Relaxed crystal structures

TiNb (Cmmm), relaxed in r2SCAN:
{"group": "Cmmm", "cell": {"a": 3.382, "b": 4.38, "c": 4.789}, "sites": [["Ti", "2a", 0, 0, 0], ["Nb", "2c", 0.5, 0, 0.5]]}

TaV (Cmmm), relaxed in r2SCAN:
{"group": "Cmmm", "cell": {"a": 3.208, "b": 4.562, "c": 4.416}, "sites": [["Ta", "2a", 0, 0, 0], ["V", "2c", 0.5, 0, 0.5]]}

TaV (Cmmm), no spin, relaxed in r2SCAN:
{"group": "Cmmm", "cell": {"a": 3.209, "b": 4.596, "c": 4.293}, "sites": [["Ta", "2a", 0, 0, 0], ["V", "2c", 0.5, 0, 0.5]]}

TaRe (Cmmm), relaxed in r2SCAN:
{"group": "Cmmm", "cell": {"a": 3.18, "b": 4.57, "c": 4.444}, "sites": [["Ta", "2a", 0, 0, 0], ["Re", "2c", 0.5, 0, 0.5]]}
